Relaxed point defects in Sb8Se3S9 (P-1)

Each is one defect in a periodic cell, named by the atoms that it adds and removes. Nearby atoms may have rearranged, and its site needn't be the most stable one. Unless it was free, the lattice is the bulk crystal's, which may come from another functional.

P in place of one S atom (PS35Sb32Se12, charge -1), relaxed in r2SCAN+rVV10:
80
Lattice="3.897 -0.0726 11.6005 7.7452 11.2952 0.0063 -7.7472 11.2939 0.0051" pbc="T T T"
Sb -0.983 7.457 0.334
Sb -4.808 7.582 0.341
Sb 2.944 7.663 0.404
Sb -0.99 18.787 0.35
S -4.847 12.69 0.508
S 2.905 12.712 0.556
Se -0.995 12.82 0.606
Se 6.811 12.83 0.611
S 0.964 6.278 1.4
S 0.998 17.6 1.417
S -2.929 6.267 1.481
S -2.889 17.537 1.46
Sb -6.758 10.868 1.724
Sb -2.933 10.939 1.675
Sb 4.703 10.805 1.822
Sb 1.06 10.728 1.862
S -4.844 9.118 2.355
Se -1.017 9.048 2.499
P 2.908 9.048 2.524
Se 6.775 9.055 2.511
Se 1.015 3.426 3.342
Se 1 14.709 3.344
S -2.903 14.784 3.445
S 4.851 14.777 3.449
Sb -0.956 5.255 4.096
Sb 2.955 5.275 4.098
Sb 2.942 16.541 4.113
Sb -0.961 16.554 4.101
S -4.823 11.929 4.386
S 2.93 11.943 4.428
S -0.975 11.969 4.399
S 6.8 11.974 4.402
S 0.979 6.98 5.247
S 0.973 18.255 5.249
S -2.886 7.008 5.272
S 4.865 7.025 5.275
Sb 0.988 1.861 5.505
Sb 0.965 13.16 5.52
Sb -2.895 13.264 5.454
Sb 4.878 13.281 5.472
Sb -0.975 9.256 6.135
Sb 6.786 9.264 6.147
Sb 2.928 9.354 6.073
Sb 2.912 20.65 6.102
S -0.981 15.507 6.335
S 6.779 15.505 6.336
S 2.928 4.281 6.361
S 2.924 15.539 6.367
S -2.899 10.553 7.201
S 0.96 10.584 7.182
S 4.868 10.555 7.204
S 8.72 10.591 7.208
Sb 0.958 5.985 7.512
Sb 4.859 5.97 7.51
Sb 0.926 17.269 7.519
Sb 4.858 17.255 7.509
S -0.957 7.747 8.155
S 6.8 7.75 8.162
Se 2.889 7.812 8.264
Se 2.884 19.095 8.262
Se -2.867 13.447 9.053
Se 4.9 13.444 9.089
S 0.992 13.415 9.187
S 8.732 13.427 9.22
Sb -0.88 11.61 9.868
Sb 2.902 11.677 9.855
Sb 10.641 11.691 9.863
Sb 6.858 11.58 9.954
S -0.93 16.218 10.061
S 6.809 16.242 10.146
S 2.907 4.915 10.199
S 2.912 16.212 10.182
Se -2.887 9.752 10.945
Se 4.856 9.756 10.999
S 0.995 9.856 11.037
S 8.734 9.834 11.115
Sb 4.9 3.689 11.227
Sb 0.948 14.931 11.227
Sb 4.882 14.975 11.249
Sb 8.704 14.883 11.268

P in place of one S atom (PS35Sb32Se12, charge +1), loosely relaxed in r2SCAN+rVV10:
80
Lattice="3.897 -0.0726 11.6005 7.7452 11.2952 0.0063 -7.7472 11.2939 0.0051" pbc="T T T"
Sb -0.978 7.499 0.342
Sb -4.819 7.599 0.33
Sb 2.913 7.55 0.366
Sb -1.009 18.812 0.388
S -4.849 12.695 0.518
S 2.879 12.68 0.542
Se 6.766 12.733 0.586
Se -0.976 12.775 0.637
S -2.926 6.264 1.437
S 0.973 6.27 1.444
S 0.976 17.605 1.412
S 4.807 6.273 1.523
Sb -6.767 10.853 1.727
Sb -2.972 10.89 1.701
Sb 0.986 10.853 1.745
Sb 4.745 10.92 1.694
S -4.849 9.086 2.373
S 2.888 9.103 2.374
Se -1.006 9.065 2.499
Se 6.75 9.11 2.535
Se 0.516 3.109 3.277
Se 1.046 14.711 3.345
S 4.75 14.885 3.427
S -2.868 14.759 3.483
Sb -1.011 5.241 4.055
P 7.159 12.536 4.063
Sb -0.943 16.448 4.073
Sb 2.867 16.622 4.107
Sb 3.043 5.304 4.235
S -4.741 11.925 4.369
S -0.897 11.958 4.384
S 2.972 11.966 4.394
S 4.781 6.906 5.203
S 1.002 6.952 5.217
S -2.913 7.151 5.323
S 0.938 18.3 5.281
Sb 4.976 13.42 5.433
Sb 1.039 13.129 5.53
Sb -2.825 13.184 5.481
Sb 1.181 1.471 5.858
Sb 2.934 9.48 6.018
Sb 3.057 20.435 6.048
Sb 6.759 9.153 6.123
Sb -0.892 9.276 6.116
S 6.69 15.584 6.335
S 2.934 4.249 6.439
S -0.948 15.508 6.353
S 2.918 15.631 6.378
S -2.841 10.519 7.142
S 4.91 10.635 7.076
S 1.024 10.639 7.206
S 8.644 10.552 7.16
Sb 4.785 5.888 7.519
Sb 0.967 6.066 7.519
Sb 0.945 17.225 7.518
Sb 4.888 17.284 7.532
S 6.73 7.736 8.123
S -0.914 7.788 8.156
Se 2.923 7.848 8.212
Se 2.845 19.129 8.302
Se -2.881 13.425 9.086
Se 4.868 13.458 9.077
S 0.991 13.436 9.221
S 8.719 13.4 9.236
Sb 10.628 11.615 9.816
Sb 2.889 11.673 9.846
Sb -0.894 11.608 9.883
Sb 6.831 11.601 9.897
S 6.791 4.951 10.141
S 6.798 16.256 10.111
S 2.908 4.916 10.173
S 2.889 16.242 10.21
Se -2.897 9.738 10.927
Se 4.845 9.741 10.958
S 0.988 9.828 11.055
S 8.715 9.83 11.055
Sb 8.687 14.949 11.237
Sb 4.865 15.011 11.241
Sb 4.868 3.679 11.252
Sb 0.945 14.915 11.263

P in place of one S atom (PS35Sb32Se12, atomic moments summing to 0.5 μB), relaxed in r2SCAN+rVV10:
80
Lattice="3.897 -0.0726 11.6005 7.7452 11.2952 0.0063 -7.7472 11.2939 0.0051" pbc="T T T"
Sb -4.815 7.588 0.34
Sb 2.925 7.573 0.339
Sb -0.997 18.811 0.34
Sb -0.992 7.512 0.351
S -4.858 12.668 0.549
S 2.891 12.67 0.549
Se -0.972 12.767 0.644
Se 6.775 12.754 0.652
S 0.982 6.299 1.413
S 0.982 17.6 1.402
S -2.922 6.268 1.47
S -2.929 17.562 1.472
Sb -2.982 10.905 1.714
Sb 4.757 10.898 1.712
Sb -6.768 10.849 1.76
Sb 0.986 10.846 1.754
S -4.847 9.087 2.381
S 2.889 9.085 2.374
Se -1.001 9.065 2.511
Se 6.743 9.059 2.493
Se 0.96 3.375 3.397
Se 1.024 14.728 3.353
S -2.897 14.776 3.462
S 4.853 14.783 3.479
Sb -0.961 5.206 4.111
Sb 2.942 5.237 4.141
Sb -0.97 16.538 4.104
Sb 2.951 16.565 4.124
P 6.83 11.958 4.281
S -4.795 11.928 4.393
S 2.923 11.923 4.358
S -0.946 11.968 4.387
S 0.994 6.987 5.259
S 4.86 7.013 5.259
S -2.884 7.058 5.3
S 0.962 18.295 5.254
Sb 0.995 13.138 5.504
Sb -2.876 13.239 5.47
Sb 4.862 13.182 5.469
Sb 1.008 1.762 5.588
Sb 6.79 9.21 6.143
Sb 2.914 9.341 6.087
Sb 2.952 20.608 6.102
Sb -0.953 9.247 6.153
S -0.959 15.516 6.343
S 2.942 4.279 6.4
S 6.769 15.547 6.386
S 2.909 15.614 6.397
S 4.877 10.59 7.146
S -2.876 10.562 7.197
S 0.987 10.603 7.194
S 8.709 10.586 7.18
Sb 0.946 5.992 7.514
Sb 4.852 5.969 7.501
Sb 0.966 17.26 7.503
Sb 4.869 17.273 7.522
S -0.936 7.763 8.18
S 6.782 7.76 8.158
Se 2.915 7.833 8.273
Se 2.874 19.121 8.287
Se -2.871 13.443 9.112
Se 4.883 13.448 9.106
S 0.978 13.423 9.238
S 8.735 13.421 9.252
Sb 2.884 11.67 9.85
Sb -0.897 11.599 9.898
Sb 6.853 11.605 9.899
Sb 10.629 11.655 9.856
S 6.8 4.951 10.136
S 6.812 16.243 10.146
S 2.904 4.916 10.203
S 2.897 16.204 10.199
Se -2.898 9.737 10.96
Se 4.849 9.75 10.96
S 0.99 9.839 11.066
S 8.734 9.826 11.062
Sb 4.877 3.707 11.272
Sb 0.951 14.934 11.273
Sb 8.699 14.941 11.282
Sb 4.875 15 11.268

One S vacancy (S35Sb32Se12, charge +2), loosely relaxed in r2SCAN+rVV10:
79
Lattice="3.897 -0.0726 11.6005 7.7452 11.2952 0.0063 -7.7472 11.2939 0.0051" pbc="T T T"
Sb -0.98 7.506 0.352
Sb -4.808 7.572 0.357
Sb 2.936 7.569 0.377
Sb -0.993 18.81 0.434
S -4.849 12.671 0.536
S 2.892 12.685 0.488
Se -0.962 12.769 0.618
Se 6.776 12.797 0.593
S 0.995 6.293 1.432
S 0.995 17.587 1.45
S -2.928 6.256 1.475
S 4.809 6.262 1.536
Sb 0.998 10.849 1.729
Sb -2.952 10.921 1.697
Sb 4.749 10.946 1.694
Sb -6.723 10.867 1.76
S -4.852 9.113 2.382
S 2.912 9.124 2.385
Se -0.985 9.071 2.497
Se 6.743 9.128 2.564
Se 0.92 3.345 3.304
Se 0.982 14.667 3.362
S 4.879 14.764 3.409
S -2.849 14.735 3.469
Sb 2.921 16.526 4.042
Sb 3 5.2 4.052
Sb -0.95 5.335 4.121
Sb -0.945 16.485 4.117
S -0.95 11.887 4.365
S -4.766 11.999 4.537
S 2.894 12 4.555
S 1.015 6.941 5.232
S 4.763 6.87 5.28
S -2.907 6.994 5.257
S 1.062 18.151 5.289
Sb -2.783 13.208 5.508
Sb 1.225 2.193 5.597
Sb 0.897 13.116 5.563
Sb 4.669 13.573 5.554
Sb 6.791 9.135 6.12
Sb -0.965 9.307 6.089
Sb 2.926 9.387 6.057
Sb 2.908 20.656 6.085
S 2.833 4.047 6.304
S 3.023 15.361 6.297
S -0.963 15.522 6.397
S 6.774 15.573 6.365
S 4.957 10.536 7.077
S 8.612 10.548 7.086
S -2.876 10.534 7.218
S 0.958 10.563 7.216
Sb 0.921 6.056 7.537
Sb 4.911 17.345 7.543
Sb 4.873 5.953 7.566
Sb 0.937 17.248 7.585
S 6.781 7.654 8.179
S -0.947 7.77 8.153
Se 2.923 7.847 8.255
Se 2.865 19.137 8.281
Se -2.852 13.442 9.092
Se 4.864 13.445 9.06
S 0.993 13.421 9.227
S 8.734 13.421 9.173
Sb 2.88 11.648 9.84
Sb 6.855 11.6 9.846
Sb 10.644 11.664 9.824
Sb -0.882 11.599 9.889
S 6.817 4.962 10.134
S 6.798 16.269 10.107
S 2.91 4.915 10.189
S 2.895 16.242 10.224
Se 4.858 9.732 10.946
Se -2.904 9.758 10.978
S 0.997 9.831 11.061
S 8.74 9.854 11.068
Sb 4.871 3.69 11.247
Sb 8.695 14.923 11.22
Sb 4.88 15.009 11.23
Sb 0.96 14.921 11.264

One S vacancy (S35Sb32Se12), relaxed in r2SCAN+rVV10:
79
Lattice="3.897 -0.0726 11.6005 7.7452 11.2952 0.0063 -7.7472 11.2939 0.0051" pbc="T T T"
Sb -4.797 7.571 0.349
Sb -0.934 18.75 0.307
Sb -0.963 7.444 0.374
Sb 3.058 7.981 0.51
S 2.901 12.62 0.51
S -4.88 12.731 0.573
Se -0.936 12.745 0.72
Se 6.707 12.767 0.657
S -2.844 17.566 1.405
S 1.041 17.576 1.432
S -2.954 6.255 1.496
S 0.935 6.339 1.472
Sb 0.866 10.958 1.619
Sb 4.531 10.511 1.652
Sb -6.865 10.91 1.73
Sb -3.06 10.865 1.768
S -4.889 9.105 2.37
Se 6.734 9.028 2.474
Se -1.038 9.111 2.489
Se 1.016 3.401 3.341
Se 1.039 14.703 3.344
S -2.867 14.762 3.441
S 4.858 14.767 3.429
Sb 2.962 5.215 4.091
Sb -0.911 5.262 4.086
Sb 2.986 16.519 4.098
Sb -0.953 16.551 4.106
S -4.799 11.925 4.394
S -0.918 11.945 4.399
S 2.942 11.9 4.386
S 6.787 11.938 4.358
S 0.99 6.931 5.226
S -2.852 7.035 5.268
S 4.883 6.984 5.259
S 0.988 18.278 5.251
Sb 4.872 13.241 5.426
Sb 0.971 1.821 5.497
Sb -2.859 13.245 5.453
Sb 1.015 13.153 5.505
Sb 6.793 9.232 6.131
Sb 2.925 9.377 6.125
Sb 2.938 20.627 6.095
Sb -0.947 9.25 6.167
S 2.94 4.223 6.346
S -0.943 15.494 6.335
S 6.789 15.497 6.332
S 2.946 15.547 6.367
S -2.871 10.555 7.206
S 1.002 10.598 7.247
S 4.867 10.554 7.213
S 8.72 10.573 7.176
Sb 0.957 5.94 7.489
Sb 4.878 5.955 7.498
Sb 0.959 17.271 7.501
Sb 4.875 17.25 7.486
S -0.922 7.726 8.164
S 6.798 7.731 8.153
Se 2.902 7.782 8.258
Se 2.907 19.094 8.262
Se -2.884 13.502 9.13
Se 4.869 13.46 9.101
S 8.719 13.474 9.219
S 1.034 13.43 9.299
Sb 6.824 11.659 9.825
Sb 10.673 11.767 9.834
Sb 2.834 11.702 9.861
Sb -0.891 11.595 9.954
S 6.824 4.922 10.146
S 6.802 16.263 10.137
S 2.931 16.214 10.203
S 2.895 4.926 10.251
Se 4.888 9.692 10.928
Se -2.907 9.801 10.943
S 8.709 9.632 10.966
S 0.961 9.909 11.064
Sb 8.689 14.947 11.29
Sb 0.927 15.05 11.329
Sb 4.906 15.025 11.284
Sb 4.874 3.711 11.354

One S vacancy (S35Sb32Se12, charge -2), loosely relaxed in r2SCAN+rVV10:
79
Lattice="3.897 -0.0726 11.6005 7.7452 11.2952 0.0063 -7.7472 11.2939 0.0051" pbc="T T T"
Sb -0.978 7.557 0.336
Sb 2.962 7.595 0.33
Sb -4.806 7.686 0.375
Sb -0.951 18.915 0.383
S 2.908 12.686 0.547
S -4.813 12.743 0.556
Se -0.936 12.814 0.645
Se 6.776 12.763 0.689
S 1 6.332 1.391
S 1.002 17.66 1.426
S -2.909 6.308 1.452
S 4.857 6.342 1.499
Sb 4.694 10.955 1.746
Sb 0.957 10.848 1.752
Sb -3.043 10.941 1.784
Sb -6.877 10.995 1.965
S -4.829 9.134 2.433
S 2.887 9.098 2.371
Se -0.99 9.073 2.527
Se 6.757 9.147 2.592
Se 0.821 3.393 3.231
Se 1.087 14.724 3.368
S -2.858 14.727 3.483
S 4.852 14.799 3.497
Sb 2.918 5.093 4.147
Sb -0.973 5.252 4.096
Sb -0.991 16.492 4.131
Sb 2.978 16.524 4.104
S -4.554 11.839 4.34
S 3.013 11.874 4.299
S -0.799 11.951 4.397
Sb 7.987 12.503 4.77
S 4.802 6.855 5.235
S 1.012 6.952 5.235
S -2.874 7.197 5.315
S 0.934 18.366 5.276
Sb 5.004 13.069 5.425
Sb -2.827 13.079 5.492
Sb 1.143 13.062 5.507
Sb 2.919 20.663 6.009
Sb 6.767 9.085 6.144
Sb -0.936 9.217 6.144
Sb 2.945 9.34 6.133
S 2.843 4.133 6.396
S -0.896 15.507 6.372
S 6.717 15.627 6.388
S 2.945 15.705 6.419
S 8.582 10.599 7.018
S -2.853 10.564 7.17
S 1.058 10.622 7.212
S 4.869 10.599 7.162
Sb 4.802 5.805 7.476
Sb 0.917 5.921 7.475
Sb 0.993 17.306 7.516
Sb 4.861 17.352 7.511
S 6.698 7.69 8.173
S -0.884 7.788 8.185
Se 2.936 7.761 8.256
Se 2.835 19.219 8.271
Se 4.916 13.484 9.1
Se -2.865 13.426 9.152
S 1.021 13.447 9.239
S 8.752 13.435 9.245
Sb -0.885 11.569 9.949
Sb 10.703 11.589 9.9
Sb 2.911 11.693 9.86
Sb 6.898 11.68 9.867
S 6.826 16.287 10.131
S 2.906 4.927 10.216
S 6.818 4.944 10.168
S 2.932 16.254 10.206
Se -2.878 9.762 10.944
Se 4.862 9.762 10.956
S 8.753 9.84 11.114
S 0.991 9.863 11.086
Sb 4.885 3.711 11.302
Sb 0.978 14.914 11.278
Sb 4.876 15.048 11.267
Sb 8.682 14.97 11.261

One S vacancy (S35Sb32Se12, charge -1, atomic moments summing to 0.5 μB), relaxed in r2SCAN+rVV10:
79
Lattice="3.897 -0.0726 11.6005 7.7452 11.2952 0.0063 -7.7472 11.2939 0.0051" pbc="T T T"
Sb -4.795 7.601 0.31
Sb 2.943 7.587 0.345
Sb -0.971 7.541 0.353
Sb -0.983 18.841 0.367
S 2.908 12.686 0.547
S -4.83 12.687 0.551
Se 6.789 12.768 0.632
Se -0.938 12.802 0.656
S 0.999 6.311 1.42
S 1.003 17.633 1.409
S -2.917 6.292 1.459
S -2.912 17.597 1.507
Sb -3.018 10.926 1.749
Sb 4.728 10.937 1.723
Sb -6.777 10.862 1.755
Sb 0.97 10.852 1.767
S -4.835 9.104 2.361
S 2.904 9.102 2.379
Se -0.986 9.066 2.528
Se 6.767 9.108 2.54
Se 0.82 3.331 3.362
Se 1.092 14.726 3.38
S -2.851 14.744 3.498
S 4.854 14.791 3.519
Sb -0.965 5.224 4.128
Sb -0.958 16.484 4.139
Sb 2.97 16.551 4.135
Sb 2.969 5.141 4.206
S -4.535 11.806 4.305
S -0.793 11.949 4.389
S 3.033 11.906 4.352
Sb 7.853 12.384 4.672
S 4.796 6.863 5.241
S 1.007 6.953 5.259
S -2.883 7.208 5.322
S 0.942 18.368 5.279
Sb -2.831 13.065 5.47
Sb 1.125 13.081 5.527
Sb 4.986 13.179 5.512
Sb 2.95 20.695 5.992
Sb -0.919 9.233 6.142
Sb 2.941 9.377 6.12
Sb 6.753 9.117 6.162
S 2.879 4.168 6.45
S -0.897 15.524 6.392
S 6.694 15.625 6.425
S 2.935 15.708 6.438
S 8.562 10.714 6.956
S -2.838 10.567 7.177
S 1.049 10.633 7.219
S 4.865 10.612 7.174
Sb 4.803 5.813 7.496
Sb 0.941 5.966 7.515
Sb 0.985 17.333 7.53
Sb 4.858 17.375 7.524
S 6.723 7.738 8.183
S -0.887 7.803 8.191
Se 2.933 7.784 8.258
Se 2.813 19.266 8.272
Se -2.854 13.45 9.14
Se 4.902 13.478 9.117
S 1.008 13.443 9.25
S 8.736 13.45 9.225
Sb 10.65 11.676 9.829
Sb -0.858 11.588 9.911
Sb 2.901 11.677 9.872
Sb 6.874 11.651 9.879
S 6.82 16.27 10.146
S 2.918 4.922 10.224
S 6.814 4.954 10.162
S 2.908 16.241 10.22
Se -2.889 9.751 10.915
Se 4.861 9.764 10.967
S 1.005 9.848 11.051
S 8.745 9.843 11.092
Sb 4.886 3.715 11.31
Sb 0.966 14.934 11.288
Sb 4.873 15.023 11.284
Sb 8.697 14.952 11.273

One S vacancy (S35Sb32Se12, charge +1, atomic moments summing to 0.5 μB), loosely relaxed in r2SCAN+rVV10:
79
Lattice="3.897 -0.0726 11.6005 7.7452 11.2952 0.0063 -7.7472 11.2939 0.0051" pbc="T T T"
Sb -0.987 7.523 0.337
Sb -4.815 7.579 0.346
Sb 2.942 7.578 0.354
Sb -0.99 18.82 0.418
S -4.847 12.7 0.534
S 2.891 12.684 0.509
Se -0.957 12.76 0.628
Se 6.776 12.822 0.608
S 0.995 6.324 1.411
S 0.994 17.597 1.444
S -2.934 6.277 1.471
S -2.921 17.575 1.524
Sb -2.959 10.923 1.698
Sb 0.998 10.854 1.735
Sb 4.748 10.953 1.703
Sb -6.721 10.872 1.758
S -4.858 9.114 2.373
S 2.922 9.128 2.377
Se -0.994 9.078 2.493
Se 6.755 9.133 2.557
Se 1.015 3.409 3.315
Se 0.974 14.673 3.358
S 4.903 14.745 3.382
S -2.883 14.757 3.472
Sb 2.963 5.216 4.098
Sb -0.917 5.312 4.113
Sb -0.957 16.498 4.121
Sb 2.946 16.509 4.055
S -4.786 11.917 4.419
S -0.999 11.919 4.393
S 2.889 11.993 4.543
S 0.982 6.965 5.233
S -2.897 6.976 5.252
S 4.875 7.003 5.308
S 1.072 18.14 5.287
Sb 0.962 1.771 5.409
Sb -2.89 13.216 5.488
Sb 4.703 13.545 5.521
Sb 0.892 13.128 5.555
Sb -0.971 9.313 6.122
Sb 2.943 9.366 6.076
Sb 2.917 20.635 6.128
Sb 6.811 9.102 6.161
S 3.039 15.333 6.29
S 6.785 15.536 6.34
S 2.903 4.227 6.376
S -0.98 15.504 6.383
S 4.959 10.516 7.108
S -2.889 10.557 7.232
S 0.961 10.574 7.217
S 8.703 10.555 7.18
Sb 4.772 5.857 7.492
Sb 0.945 6 7.509
Sb 4.936 17.318 7.532
Sb 0.904 17.269 7.597
S 6.836 7.678 8.206
S -0.959 7.761 8.151
Se 2.896 7.814 8.251
Se 2.898 19.099 8.303
Se -2.851 13.472 9.088
Se 4.869 13.451 9.066
S 1.001 13.438 9.24
S 8.718 13.435 9.19
Sb 2.875 11.658 9.841
Sb 10.637 11.687 9.833
Sb -0.889 11.624 9.888
Sb 6.861 11.615 9.855
S 6.793 16.274 10.117
S 2.902 4.921 10.2
S 6.837 4.966 10.154
S 2.902 16.247 10.226
Se 4.856 9.736 10.951
Se -2.902 9.783 10.969
S 0.991 9.847 11.052
S 8.753 9.879 11.067
Sb 8.694 14.924 11.235
Sb 4.878 15.021 11.236
Sb 4.872 3.69 11.262
Sb 0.965 14.939 11.286
